Relaxed structures from a DFT study of these cases:
- a 2-atom Rh cluster on hydroxylated α-Al2O3(0001), with 15.3 bridging OH per nm²
- a single Rh adatom on hydroxylated α-Al2O3(0001), with 15.3 bridging OH per nm²
- a 3-atom Rh cluster on hydroxylated α-Al2O3(0001), with 15.3 bridging OH per nm²
- a 4-atom Rh cluster on hydroxylated α-Al2O3(0001), with 15.3 bridging OH per nm²
- a 5-atom Rh cluster on hydroxylated α-Al2O3(0001), with 15.3 bridging OH per nm²
- a 6-atom Rh cluster on hydroxylated α-Al2O3(0001), with 15.3 bridging OH per nm²

They can include metastable forms and reference structures, such as a clean host or a free molecule. Learned potentials proposed many of the starting structures, and made any amorphous part.

A slab (Al49H21O84Rh6, net moment 10 μB), relaxed in r2SCAN+rVV10 with the first 35 atoms held:
160
Lattice="12.5758 0 0 -6.2879 10.891 0 0 0 26" pbc="T T F"
Al 0.001 0 2
Al 8.085 1.556 2
Al 3.594 3.112 2
Al -0.897 4.668 2
Al 7.187 6.224 2
Al 2.696 7.78 2
Al -1.796 9.336 2
O 11.002 0.59 2.137
O 1.299 1.069 2.137
O 3.871 1.453 2.137
O 6.511 2.146 2.137
O 9.383 2.625 2.137
O -0.621 3.009 2.137
O 2.019 3.702 2.137
O 4.892 4.181 2.137
O 7.464 4.565 2.137
O -2.472 5.258 2.137
O 0.401 5.737 2.137
O 2.972 6.121 2.137
O 5.612 6.814 2.137
O -4.091 7.293 2.137
O -1.519 7.677 2.137
O 1.121 8.369 2.137
O 3.994 8.848 2.137
O 6.565 9.233 2.137
O -3.37 9.925 2.137
O -0.498 10.404 2.137
O 2.074 10.788 2.137
Al 5.39 1.038 3.002
Al 0.899 2.594 3.002
Al 8.984 4.149 3.002
Al 4.492 5.705 3.002
Al 0.001 7.261 3.002
Al -4.49 8.817 3.002
Al 3.594 10.373 3.002
Al 2.694 0.518 3.28
Al 10.781 2.074 3.28
Al 6.29 3.632 3.279
Al 1.796 5.187 3.278
Al -2.694 6.744 3.28
Al 5.391 8.3 3.281
Al 0.899 9.854 3.278
O 4.276 0.068 4.281
O 6.789 0.56 4.276
O 9.6 0.931 4.277
O -0.214 1.621 4.283
O 2.297 2.115 4.278
O 5.107 2.491 4.279
O 7.868 3.178 4.284
O 10.381 3.67 4.277
O 0.616 4.043 4.279
O 3.379 4.732 4.277
O 5.892 5.228 4.281
O 8.697 5.598 4.282
O -1.116 6.289 4.277
O 1.398 6.783 4.273
O 4.21 7.154 4.281
O 6.969 7.845 4.284
O -3.094 8.34 4.278
O -0.285 8.713 4.275
O 2.48 9.401 4.277
O 4.994 9.894 4.279
O -4.775 10.268 4.281
Al 8.091 1.55 5.149
Al 3.592 3.111 5.139
Al -0.899 4.667 5.148
Al 2.693 7.779 5.149
Al 7.189 6.226 5.156
Al -1.796 9.335 5.155
Al -6.286 10.889 5.161
Al 5.388 1.031 5.607
Al 0.895 2.59 5.615
Al 8.983 4.148 5.612
Al 4.491 5.716 5.606
Al -0.005 7.268 5.605
Al -4.492 8.822 5.617
Al 3.595 10.368 5.614
O 2.958 6.33 6.45
O 8.36 0.119 6.459
O 11.189 0.475 6.469
O 1.116 0.966 6.474
O 3.872 1.681 6.459
O 6.695 2.028 6.462
O 9.199 2.516 6.463
O -0.622 3.233 6.465
O 2.207 3.594 6.469
O 4.713 4.091 6.47
O 7.459 4.788 6.48
O -2.289 5.147 6.463
O 0.203 5.632 6.451
O 5.804 6.688 6.489
O 8.306 7.187 6.464
O -1.519 7.906 6.458
O 1.306 8.258 6.456
O 3.809 8.733 6.459
O 6.565 9.454 6.471
O -3.185 9.819 6.471
O -0.681 10.298 6.462
Al 2.696 0.52 7.407
Al 10.785 2.067 7.393
Al 6.295 3.609 7.354
Al 1.76 5.194 7.365
Al -2.676 6.752 7.392
Al 5.39 8.296 7.407
Al 0.903 9.849 7.394
Al 12.553 0.013 7.74
Al 8.068 1.56 7.721
Al 3.594 3.111 7.696
Al -0.929 4.684 7.721
Al 7.2 6.262 7.731
Al 2.67 7.796 7.716
Al -1.812 9.365 7.728
H 3.879 5.379 8.517
O 4.218 7.29 8.526
O 6.931 0.448 8.599
O 9.607 1.099 8.565
O -0.427 1.541 8.63
O 2.468 2.026 8.621
O 5.135 2.717 8.569
O 7.698 3.112 8.604
O 10.521 3.555 8.604
H 8.5 3.667 8.592
O 0.618 4.225 8.578
O 3.198 4.678 8.586
O 8.742 5.78 8.562
O -1.306 6.213 8.617
O 1.541 6.665 8.585
H -0.546 6.819 8.644
O 6.769 7.768 8.633
O -2.938 8.232 8.604
O -0.272 8.882 8.564
O 2.272 9.313 8.619
O 5.128 9.771 8.604
O -4.765 10.449 8.582
O -2.214 10.887 8.624
H 4.829 0.606 8.675
H 0.325 2.156 8.674
H 7.51 8.397 8.685
H 3.032 9.919 8.661
O 6.183 5.121 8.775
H 6.814 4.549 9.258
H 7.273 0.191 9.458
H 9.777 1.313 9.482
H 2.843 1.769 9.471
H 5.2 3.017 9.492
H -1.693 3.286 9.451
H 0.724 4.543 9.481
H 8.904 6.002 9.479
H 1.847 6.476 9.488
H 4.293 7.377 9.495
H -2.573 7.962 9.451
H -0.091 9.095 9.479
H 5.419 9.482 9.472
H -4.607 10.691 9.495
Rh 3.128 4.6 10.744
Rh 5.423 5.681 10.799
Rh 3.446 6.857 11.875
Rh 4.946 3.599 12.182
Rh 2.99 4.765 13.227
Rh 5.246 5.849 13.291

A slab (Al49H21O84Rh6), relaxed in r2SCAN+rVV10 with the first 35 atoms held:
160
Lattice="12.5758 0 0 -6.2879 10.891 0 0 0 26" pbc="T T F"
Al 0.001 0 2
Al 8.085 1.556 2
Al 3.594 3.112 2
Al -0.897 4.668 2
Al 7.187 6.224 2
Al 2.696 7.78 2
Al -1.796 9.336 2
O 11.002 0.59 2.137
O 1.299 1.069 2.137
O 3.871 1.453 2.137
O 6.511 2.146 2.137
O 9.383 2.625 2.137
O -0.621 3.009 2.137
O 2.019 3.702 2.137
O 4.892 4.181 2.137
O 7.464 4.565 2.137
O -2.472 5.258 2.137
O 0.401 5.737 2.137
O 2.972 6.121 2.137
O 5.612 6.814 2.137
O -4.091 7.293 2.137
O -1.519 7.677 2.137
O 1.121 8.369 2.137
O 3.994 8.848 2.137
O 6.565 9.233 2.137
O -3.37 9.925 2.137
O -0.498 10.404 2.137
O 2.074 10.788 2.137
Al 5.39 1.038 3.002
Al 0.899 2.594 3.002
Al 8.984 4.149 3.002
Al 4.492 5.705 3.002
Al 0.001 7.261 3.002
Al -4.49 8.817 3.002
Al 3.594 10.373 3.002
Al 2.695 0.519 3.281
Al 10.781 2.073 3.282
Al 6.289 3.632 3.282
Al 1.798 5.186 3.28
Al -2.695 6.744 3.279
Al 5.391 8.299 3.282
Al 0.899 9.854 3.282
O 4.276 0.067 4.277
O 6.792 0.561 4.287
O 9.595 0.93 4.285
O -0.217 1.619 4.28
O 2.299 2.114 4.277
O 5.11 2.489 4.283
O 7.87 3.175 4.282
O 10.381 3.669 4.278
O 0.616 4.043 4.275
O 3.378 4.732 4.279
O 5.891 5.227 4.277
O 8.699 5.599 4.279
O -1.112 6.288 4.271
O 1.398 6.784 4.278
O 4.209 7.159 4.28
O 6.969 7.844 4.278
O -3.094 8.339 4.274
O -0.282 8.713 4.279
O 2.481 9.402 4.283
O 4.989 9.892 4.283
O -4.777 10.267 4.278
Al -0.894 4.669 5.137
Al 2.697 7.778 5.148
Al -1.799 9.335 5.149
Al 8.088 1.558 5.157
Al 3.593 3.111 5.154
Al 7.186 6.222 5.152
Al -6.288 10.889 5.158
Al 5.388 1.042 5.615
Al 0.899 2.587 5.613
Al 8.986 4.148 5.608
Al 4.491 5.706 5.613
Al 0.002 7.263 5.606
Al -4.5 8.822 5.61
Al 3.593 10.368 5.618
O -1.529 7.887 6.45
O 8.361 0.101 6.492
O 11.183 0.472 6.475
O 1.113 0.959 6.465
O 3.875 1.679 6.469
O 6.702 2.034 6.493
O 9.196 2.51 6.473
O -0.624 3.223 6.457
O 2.206 3.583 6.466
O 4.711 4.077 6.467
O 7.465 4.777 6.466
O -2.278 5.156 6.455
O 0.213 5.623 6.453
O 2.967 6.338 6.452
O 5.799 6.697 6.469
O 8.291 7.185 6.452
O 1.318 8.274 6.462
O 3.801 8.744 6.49
O 6.559 9.455 6.466
O -3.19 9.814 6.461
O -0.693 10.299 6.452
Al 2.694 0.519 7.398
Al 10.788 2.059 7.412
Al 6.282 3.64 7.391
Al 1.804 5.167 7.403
Al -2.716 6.752 7.365
Al 5.399 8.293 7.404
Al 0.867 9.848 7.385
Al 12.556 0.016 7.734
Al 8.08 1.544 7.733
Al 3.582 3.127 7.727
Al -0.9 4.65 7.688
Al 7.172 6.246 7.73
Al 2.686 7.767 7.71
Al -1.834 9.356 7.723
H 8.509 3.727 8.427
H -0.485 6.841 8.443
O 8.735 5.783 8.532
O 1.514 6.663 8.522
O -0.283 8.88 8.503
O 6.931 0.441 8.6
O 9.61 1.095 8.598
O -0.427 1.536 8.624
O 2.451 2.002 8.604
O 5.136 2.676 8.595
O 7.758 3.129 8.635
O -2.06 3.575 8.557
O 0.618 4.207 8.57
O 3.172 4.643 8.622
O 6.071 5.106 8.622
O -1.241 6.23 8.605
O 4.22 7.303 8.559
O 6.766 7.765 8.624
O -2.945 8.214 8.587
O 5.131 9.774 8.614
O -4.767 10.433 8.571
O -2.226 10.874 8.627
H 4.819 0.59 8.667
H 0.308 2.169 8.685
H 3.899 5.286 8.667
H 7.523 8.374 8.663
O 2.293 9.277 8.734
H 3.051 9.898 8.737
H 7.125 0.172 9.502
H 9.768 1.384 9.502
H 2.801 1.736 9.457
H 5.22 3.029 9.484
H -1.927 3.452 9.508
H 0.741 4.477 9.487
H 6.455 4.899 9.486
H 8.886 5.85 9.49
H 1.602 6.534 9.487
H 4.388 7.44 9.492
H -2.665 7.985 9.484
H -0.162 8.912 9.478
H 5.491 9.501 9.461
H -4.598 10.662 9.484
Rh -1.046 6.373 10.735
Rh 8.38 3.636 10.802
Rh 1.647 8.64 10.794
Rh -2.64 5.04 11.792
Rh -0.524 8.481 11.834
Rh 1.101 6.546 11.859

A slab (Al49H21O84Rh6, net moment 10 μB), relaxed in r2SCAN+rVV10 with the first 35 atoms held:
160
Lattice="12.5758 0 0 -6.2879 10.891 0 0 0 26" pbc="T T F"
Al 0.001 0 2
Al 8.085 1.556 2
Al 3.594 3.112 2
Al -0.897 4.668 2
Al 7.187 6.224 2
Al 2.696 7.78 2
Al -1.796 9.336 2
O 11.002 0.59 2.137
O 1.299 1.069 2.137
O 3.871 1.453 2.137
O 6.511 2.146 2.137
O 9.383 2.625 2.137
O -0.621 3.009 2.137
O 2.019 3.702 2.137
O 4.892 4.181 2.137
O 7.464 4.565 2.137
O -2.472 5.258 2.137
O 0.401 5.737 2.137
O 2.972 6.121 2.137
O 5.612 6.814 2.137
O -4.091 7.293 2.137
O -1.519 7.677 2.137
O 1.121 8.369 2.137
O 3.994 8.848 2.137
O 6.565 9.233 2.137
O -3.37 9.925 2.137
O -0.498 10.404 2.137
O 2.074 10.788 2.137
Al 5.39 1.038 3.002
Al 0.899 2.594 3.002
Al 8.984 4.149 3.002
Al 4.492 5.705 3.002
Al 0.001 7.261 3.002
Al -4.49 8.817 3.002
Al 3.594 10.373 3.002
Al 2.695 0.519 3.283
Al 10.781 2.074 3.28
Al 6.29 3.629 3.278
Al 1.797 5.187 3.279
Al -2.693 6.743 3.279
Al 5.391 8.3 3.279
Al 0.898 9.854 3.278
O 4.273 0.066 4.282
O 6.787 0.558 4.276
O 9.599 0.932 4.278
O -0.213 1.622 4.284
O 2.297 2.118 4.287
O 5.106 2.488 4.279
O 7.872 3.175 4.276
O 10.385 3.671 4.278
O 0.619 4.044 4.285
O 3.377 4.731 4.278
O 5.889 5.228 4.276
O 8.703 5.603 4.276
O -1.114 6.288 4.281
O 1.396 6.782 4.274
O 4.208 7.154 4.276
O 6.973 7.845 4.28
O -3.095 8.338 4.283
O -0.288 8.711 4.278
O 2.476 9.402 4.271
O 4.996 9.895 4.279
O -4.777 10.267 4.286
Al 7.191 6.221 5.14
Al 2.691 7.78 5.139
Al 0.001 0.002 5.16
Al 8.085 1.553 5.151
Al 3.599 3.113 5.153
Al -0.895 4.665 5.155
Al -1.797 9.334 5.157
Al 5.386 1.034 5.611
Al 0.902 2.593 5.62
Al 8.989 4.144 5.61
Al 4.491 5.709 5.603
Al -0.011 7.264 5.609
Al -4.492 8.816 5.617
Al 3.589 10.379 5.607
O 7.464 4.782 6.439
O 2.958 6.33 6.45
O 3.794 8.743 6.436
O 8.359 0.12 6.458
O 11.193 0.473 6.469
O 1.116 0.96 6.477
O 3.867 1.675 6.468
O 6.697 2.028 6.458
O 9.206 2.514 6.462
O -0.613 3.231 6.473
O 2.208 3.597 6.498
O 4.7 4.073 6.461
O -2.283 5.142 6.469
O 0.212 5.633 6.466
O 5.81 6.717 6.458
O 8.296 7.189 6.484
O -1.526 7.898 6.468
O 1.297 8.26 6.455
O 6.566 9.439 6.485
O -3.189 9.811 6.475
O -0.689 10.297 6.465
Al 2.697 0.514 7.405
Al 10.786 2.068 7.399
Al 6.3 3.611 7.385
Al 1.78 5.198 7.388
Al -2.685 6.735 7.406
Al 5.36 8.3 7.372
Al 0.892 9.857 7.39
Al 12.558 0.008 7.742
Al 8.072 1.571 7.723
Al 3.59 3.113 7.725
Al -0.914 4.682 7.729
Al 7.187 6.211 7.693
Al 2.654 7.81 7.7
Al -1.823 9.351 7.733
H 3.997 5.315 8.393
O 6.031 5.101 8.515
O 4.203 7.334 8.485
O 6.933 0.445 8.599
O 9.609 1.095 8.571
O -0.419 1.532 8.638
O 2.459 2.014 8.634
O 5.123 2.655 8.575
O 7.663 3.088 8.611
O -2.032 3.55 8.616
O 0.643 4.232 8.592
O 8.714 5.75 8.556
O -1.313 6.206 8.63
O 1.553 6.67 8.599
O -2.953 8.217 8.619
O -0.28 8.876 8.569
O 2.264 9.322 8.613
O 5.132 9.76 8.583
H 3.018 9.935 8.648
O -4.764 10.43 8.586
O -2.219 10.876 8.631
H 4.826 0.597 8.663
H 0.337 2.141 8.677
H 8.398 3.721 8.667
O 3.273 4.702 8.651
H -0.564 6.826 8.655
O 6.772 7.705 8.728
H 7.526 8.329 8.757
H 7.297 0.178 9.447
H 9.758 1.353 9.481
H 2.853 1.724 9.461
H 5.315 2.909 9.485
H -1.657 3.272 9.455
H 0.751 4.549 9.491
H 6.196 4.913 9.462
H 8.846 5.905 9.493
H 1.897 6.498 9.486
H 4.273 7.445 9.461
H -2.583 7.934 9.459
H -0.104 9.114 9.479
H 5.311 9.512 9.496
H -4.614 10.68 9.497
Rh 4.036 5.273 10.724
Rh 6.032 6.972 10.725
Rh 3.844 7.517 11.9
Rh 6.166 4.785 12.005
Rh 4.031 5.37 13.222
Rh 5.928 6.988 13.222

A slab (Al49H21O84Rh6, net moment 10 μB), relaxed in r2SCAN+rVV10 with the first 35 atoms held:
160
Lattice="12.5758 0 0 -6.2879 10.891 0 0 0 26" pbc="T T F"
Al 0.001 0 2
Al 8.085 1.556 2
Al 3.594 3.112 2
Al -0.897 4.668 2
Al 7.187 6.224 2
Al 2.696 7.78 2
Al -1.796 9.336 2
O 11.002 0.59 2.137
O 1.299 1.069 2.137
O 3.871 1.453 2.137
O 6.511 2.146 2.137
O 9.383 2.625 2.137
O -0.621 3.009 2.137
O 2.019 3.702 2.137
O 4.892 4.181 2.137
O 7.464 4.565 2.137
O -2.472 5.258 2.137
O 0.401 5.737 2.137
O 2.972 6.121 2.137
O 5.612 6.814 2.137
O -4.091 7.293 2.137
O -1.519 7.677 2.137
O 1.121 8.369 2.137
O 3.994 8.848 2.137
O 6.565 9.233 2.137
O -3.37 9.925 2.137
O -0.498 10.404 2.137
O 2.074 10.788 2.137
Al 5.39 1.038 3.002
Al 0.899 2.594 3.002
Al 8.984 4.149 3.002
Al 4.492 5.705 3.002
Al 0.001 7.261 3.002
Al -4.49 8.817 3.002
Al 3.594 10.373 3.002
Al 2.696 0.519 3.282
Al 10.781 2.074 3.28
Al 6.288 3.629 3.278
Al 1.797 5.187 3.279
Al -2.692 6.744 3.278
Al 5.39 8.299 3.278
Al 0.898 9.854 3.282
O 4.276 0.064 4.282
O 6.789 0.561 4.285
O 9.599 0.933 4.285
O -0.216 1.618 4.283
O 2.296 2.111 4.278
O 5.108 2.485 4.279
O 7.87 3.173 4.28
O 10.381 3.667 4.278
O 0.614 4.041 4.277
O 3.373 4.735 4.274
O 5.888 5.23 4.273
O 8.701 5.601 4.272
O -1.112 6.289 4.277
O 1.399 6.784 4.278
O 4.206 7.158 4.278
O 6.972 7.849 4.272
O -3.092 8.339 4.279
O -0.283 8.713 4.28
O 2.479 9.403 4.284
O 4.993 9.893 4.284
O -4.776 10.265 4.285
Al 3.59 3.112 5.148
Al 7.188 6.228 5.128
Al 8.087 1.554 5.157
Al -0.894 4.666 5.15
Al 2.693 7.778 5.154
Al -1.793 9.334 5.159
Al -6.287 10.889 5.159
Al 5.386 1.036 5.617
Al 0.895 2.588 5.615
Al 8.989 4.149 5.602
Al 4.487 5.712 5.608
Al -0.001 7.261 5.613
Al -4.489 8.819 5.612
Al 3.589 10.374 5.615
O 4.688 4.064 6.43
O 7.452 4.772 6.43
O -2.276 5.145 6.447
O 5.809 6.734 6.446
O 8.358 0.125 6.472
O 11.188 0.469 6.478
O 1.114 0.953 6.471
O 3.87 1.672 6.469
O 6.698 2.04 6.49
O 9.19 2.525 6.487
O -0.624 3.225 6.465
O 2.198 3.583 6.466
O 0.22 5.628 6.461
O 2.972 6.345 6.463
O 8.296 7.186 6.46
O -1.519 7.901 6.463
O 1.304 8.257 6.471
O 3.802 8.745 6.47
O 6.569 9.436 6.488
O -3.184 9.811 6.472
O -0.682 10.3 6.473
Al 2.701 0.512 7.402
Al 10.79 2.069 7.404
Al 6.254 3.635 7.359
Al 1.797 5.18 7.391
Al -2.679 6.737 7.388
Al 5.372 8.294 7.386
Al 0.896 9.852 7.401
Al 12.565 0.013 7.737
Al 8.067 1.57 7.735
Al 3.568 3.124 7.723
Al -0.914 4.686 7.72
Al 7.187 6.211 7.671
Al 2.667 7.796 7.729
Al -1.821 9.347 7.739
O 5.968 5.132 8.439
H 8.493 3.737 8.516
O 8.731 5.734 8.485
O 6.939 0.461 8.627
O 9.604 1.102 8.584
O -0.424 1.531 8.637
O 2.449 1.994 8.614
O 5.123 2.683 8.581
O -2.055 3.56 8.592
O 0.621 4.206 8.569
O 3.171 4.652 8.613
H 3.921 5.271 8.613
O -1.315 6.205 8.616
O 1.552 6.662 8.614
O 4.222 7.33 8.569
O -2.963 8.212 8.598
O -0.276 8.882 8.573
O 2.269 9.322 8.63
O 5.161 9.754 8.612
O -4.762 10.424 8.581
O -2.219 10.871 8.636
H 4.823 0.593 8.677
H 0.323 2.153 8.677
O 7.718 3.153 8.671
H -0.564 6.819 8.662
O 6.82 7.7 8.733
H 7.585 8.315 8.701
H 3.02 9.938 8.658
H 5.965 5.034 9.422
H 8.866 5.801 9.448
H 1.934 6.379 9.45
H 7.305 0.172 9.466
H 9.784 1.339 9.494
H 2.833 1.73 9.454
H 5.245 2.994 9.489
H -1.75 3.343 9.476
H 0.777 4.46 9.479
H 4.36 7.52 9.5
H -2.673 7.912 9.466
H -0.117 9.097 9.492
H 5.487 9.508 9.481
H -4.588 10.675 9.489
Rh 7.446 4.077 10.721
Rh 6.945 6.661 10.751
Rh 5.345 4.992 11.817
Rh 8.852 5.682 12.089
Rh 7.245 4.081 13.212
Rh 6.768 6.523 13.242

A slab (Al49H21O84Rh6), relaxed in PBEsol with the first 35 atoms held:
160
Lattice="12.5758 0 0 -6.2879 10.891 0 0 0 26" pbc="T T F"
Al 0.001 0 2
Al 8.085 1.556 2
Al 3.594 3.112 2
Al -0.897 4.668 2
Al 7.187 6.224 2
Al 2.696 7.78 2
Al -1.796 9.336 2
O 11.002 0.59 2.137
O 1.299 1.069 2.137
O 3.871 1.453 2.137
O 6.511 2.146 2.137
O 9.383 2.625 2.137
O -0.621 3.009 2.137
O 2.019 3.702 2.137
O 4.892 4.181 2.137
O 7.464 4.565 2.137
O -2.472 5.258 2.137
O 0.401 5.737 2.137
O 2.972 6.121 2.137
O 5.612 6.814 2.137
O -4.091 7.293 2.137
O -1.519 7.677 2.137
O 1.121 8.369 2.137
O 3.994 8.848 2.137
O 6.565 9.233 2.137
O -3.37 9.925 2.137
O -0.498 10.404 2.137
O 2.074 10.788 2.137
Al 5.39 1.038 3.002
Al 0.899 2.594 3.002
Al 8.984 4.149 3.002
Al 4.492 5.705 3.002
Al 0.001 7.261 3.002
Al -4.49 8.817 3.002
Al 3.594 10.373 3.002
Al 2.695 0.519 3.293
Al 10.781 2.073 3.294
Al 6.289 3.632 3.293
Al 1.798 5.186 3.292
Al -2.695 6.744 3.291
Al 5.391 8.299 3.293
Al 0.899 9.854 3.294
O 4.274 0.07 4.286
O 6.792 0.56 4.298
O 9.598 0.93 4.296
O -0.219 1.621 4.29
O 2.297 2.112 4.287
O 5.114 2.489 4.294
O 7.869 3.177 4.293
O 10.379 3.667 4.288
O 0.618 4.042 4.285
O 3.377 4.734 4.289
O 5.889 5.224 4.287
O 8.701 5.598 4.288
O -1.112 6.292 4.279
O 1.397 6.782 4.288
O 4.211 7.159 4.291
O 6.967 7.846 4.288
O -3.096 8.337 4.284
O -0.28 8.713 4.288
O 2.481 9.404 4.293
O 4.988 9.89 4.293
O -4.776 10.267 4.287
Al -0.895 4.67 5.149
Al 8.09 1.559 5.17
Al 3.592 3.11 5.166
Al 7.185 6.221 5.166
Al 2.697 7.778 5.16
Al -1.8 9.336 5.161
Al -6.288 10.889 5.171
Al 5.388 1.043 5.626
Al 0.896 2.587 5.626
Al 8.989 4.148 5.622
Al 4.49 5.706 5.625
Al 0.002 7.263 5.619
Al -4.501 8.821 5.621
Al 3.595 10.367 5.631
O 8.362 0.098 6.514
O 11.181 0.472 6.496
O 1.113 0.958 6.481
O 3.876 1.68 6.486
O 6.704 2.036 6.516
O 9.196 2.506 6.491
O -0.63 3.222 6.476
O 2.205 3.581 6.485
O 4.711 4.077 6.483
O 7.464 4.775 6.482
O -2.272 5.162 6.469
O 0.214 5.622 6.472
O 2.965 6.338 6.471
O 5.8 6.694 6.489
O 8.289 7.184 6.47
O -1.531 7.887 6.465
O 1.322 8.277 6.479
O 3.801 8.743 6.513
O 6.558 9.455 6.484
O -3.191 9.814 6.48
O -0.696 10.299 6.468
Al 2.694 0.52 7.416
Al 10.788 2.056 7.446
Al 6.28 3.643 7.412
Al 1.805 5.162 7.429
Al -2.717 6.754 7.385
Al 5.401 8.291 7.426
Al 0.861 9.849 7.4
Al -0.896 4.648 7.711
Al 2.687 7.763 7.736
Al 12.554 0.017 7.761
Al 8.08 1.537 7.759
Al 3.581 3.128 7.753
Al 7.174 6.247 7.762
Al -1.837 9.356 7.751
H 8.544 3.735 8.432
O 1.496 6.662 8.542
H -0.444 6.854 8.46
O -0.277 8.865 8.519
O 6.919 0.434 8.628
O 9.609 1.084 8.638
O 2.452 1.995 8.642
O 5.141 2.67 8.626
O 10.497 3.583 8.569
O 0.622 4.189 8.601
O 3.178 4.651 8.649
O 8.746 5.773 8.551
O -1.219 6.242 8.642
O 4.225 7.277 8.584
O -2.955 8.212 8.616
O 5.122 9.768 8.649
O -4.765 10.419 8.599
H 4.845 0.6 8.681
O -0.422 1.541 8.655
H 0.315 2.194 8.71
O 7.778 3.137 8.671
O 6.077 5.098 8.666
H 3.905 5.315 8.683
O 6.77 7.775 8.655
H 7.542 8.392 8.679
O -2.219 10.884 8.657
O 2.303 9.272 8.796
H 3.081 9.896 8.8
H 7.143 0.127 9.524
H 9.755 1.434 9.536
H 2.871 1.687 9.463
H 5.215 3.077 9.504
H 0.735 4.503 9.518
H 6.526 4.862 9.508
H 8.923 5.791 9.524
H 1.563 6.554 9.53
H 4.381 7.454 9.523
H -2.649 7.96 9.512
H -0.132 8.876 9.509
H 5.533 9.464 9.475
H -4.603 10.701 9.51
H -2.031 3.521 9.551
Rh -1.03 6.396 10.745
Rh 8.387 3.643 10.767
Rh 1.634 8.624 10.786
Rh -2.667 5.075 11.689
Rh 1.089 6.543 11.843
Rh -0.525 8.466 11.823

A slab (Al49H21O84Rh6), relaxed in rev-vdW-DF2 with the first 35 atoms held:
160
Lattice="12.5758 0 0 -6.2879 10.891 0 0 0 26" pbc="T T F"
Al 0.001 0 2
Al 8.085 1.556 2
Al 3.594 3.112 2
Al -0.897 4.668 2
Al 7.187 6.224 2
Al 2.696 7.78 2
Al -1.796 9.336 2
O 11.002 0.59 2.137
O 1.299 1.069 2.137
O 3.871 1.453 2.137
O 6.511 2.146 2.137
O 9.383 2.625 2.137
O -0.621 3.009 2.137
O 2.019 3.702 2.137
O 4.892 4.181 2.137
O 7.464 4.565 2.137
O -2.472 5.258 2.137
O 0.401 5.737 2.137
O 2.972 6.121 2.137
O 5.612 6.814 2.137
O -4.091 7.293 2.137
O -1.519 7.677 2.137
O 1.121 8.369 2.137
O 3.994 8.848 2.137
O 6.565 9.233 2.137
O -3.37 9.925 2.137
O -0.498 10.404 2.137
O 2.074 10.788 2.137
Al 5.39 1.038 3.002
Al 0.899 2.594 3.002
Al 8.984 4.149 3.002
Al 4.492 5.705 3.002
Al 0.001 7.261 3.002
Al -4.49 8.817 3.002
Al 3.594 10.373 3.002
Al 2.695 0.519 3.301
Al 10.781 2.073 3.302
Al 6.289 3.632 3.301
Al 1.798 5.186 3.3
Al -2.695 6.744 3.299
Al 5.391 8.299 3.301
Al 0.899 9.854 3.302
O 4.273 0.069 4.296
O 6.793 0.559 4.306
O 9.598 0.931 4.305
O -0.219 1.62 4.3
O 2.299 2.111 4.297
O 5.112 2.49 4.303
O 7.868 3.176 4.302
O 10.381 3.667 4.297
O 0.618 4.044 4.294
O 3.377 4.733 4.298
O 5.891 5.224 4.297
O 8.701 5.599 4.298
O -1.114 6.29 4.29
O 1.399 6.782 4.297
O 4.211 7.16 4.299
O 6.966 7.845 4.297
O -3.094 8.337 4.293
O -0.282 8.714 4.298
O 2.479 9.403 4.302
O 4.99 9.89 4.303
O -4.776 10.269 4.298
Al 8.089 1.558 5.184
Al 3.593 3.11 5.181
Al -0.894 4.669 5.164
Al 7.186 6.222 5.179
Al 2.697 7.777 5.174
Al -1.8 9.336 5.176
Al 6.287 10.889 5.186
Al 5.388 1.042 5.643
Al 0.898 2.587 5.642
Al 8.986 4.148 5.638
Al 4.491 5.705 5.641
Al 0.002 7.263 5.635
Al -4.501 8.821 5.638
Al 3.593 10.368 5.647
O 8.36 0.099 6.532
O 11.181 0.475 6.514
O 1.115 0.959 6.504
O 3.874 1.677 6.508
O 6.701 2.037 6.532
O 9.198 2.509 6.511
O -0.629 3.221 6.494
O 2.205 3.585 6.504
O 4.712 4.076 6.505
O 7.463 4.775 6.504
O -2.276 5.158 6.495
O 0.215 5.624 6.493
O 2.967 6.337 6.49
O 5.799 6.698 6.507
O 8.292 7.185 6.491
O -1.53 7.885 6.488
O 1.318 8.276 6.5
O 3.804 8.743 6.529
O 6.558 9.453 6.506
O -3.191 9.815 6.502
O -0.694 10.299 6.491
Al 2.695 0.519 7.446
Al 6.281 3.64 7.441
Al -2.715 6.751 7.414
Al 0.866 9.848 7.43
Al 10.787 2.059 7.463
Al 1.806 5.167 7.451
Al 5.401 8.292 7.453
Al -0.898 4.652 7.74
Al 12.554 0.018 7.788
Al 8.077 1.544 7.785
Al 3.58 3.127 7.78
Al 7.172 6.245 7.783
Al 2.687 7.768 7.761
Al -1.835 9.355 7.777
H 8.524 3.741 8.501
H -0.465 6.858 8.515
O 10.503 3.58 8.611
O 0.623 4.192 8.628
O 8.74 5.767 8.584
O 1.502 6.666 8.577
O 4.223 7.287 8.616
O -2.958 8.214 8.647
O -0.279 8.862 8.556
O -4.766 10.419 8.63
O 6.918 0.44 8.659
H 4.835 0.602 8.728
O 9.609 1.08 8.657
O -0.422 1.542 8.687
O 2.44 2.002 8.666
H 0.321 2.184 8.745
O 5.136 2.663 8.654
O 7.763 3.132 8.704
O 3.177 4.649 8.683
O 6.06 5.106 8.684
H 3.913 5.298 8.727
O -1.23 6.237 8.679
O 6.771 7.769 8.687
H 7.538 8.385 8.724
O 5.12 9.775 8.675
O -2.22 10.879 8.689
O 2.3 9.282 8.802
H 3.069 9.912 8.804
H 2.804 1.73 9.523
H -0.143 8.903 9.539
H 5.491 9.497 9.528
H 7.129 0.168 9.569
H 9.76 1.382 9.57
H 5.219 3.02 9.552
H -1.942 3.462 9.574
H 0.747 4.471 9.552
H 6.455 4.891 9.554
H 8.899 5.833 9.552
H 1.603 6.536 9.552
H 4.386 7.444 9.557
H -2.67 7.978 9.551
H -4.597 10.663 9.551
Rh -1.029 6.401 10.829
Rh 8.361 3.619 10.888
Rh 1.661 8.66 10.869
Rh -2.672 5.066 11.801
Rh 1.119 6.554 11.928
Rh -0.523 8.504 11.908
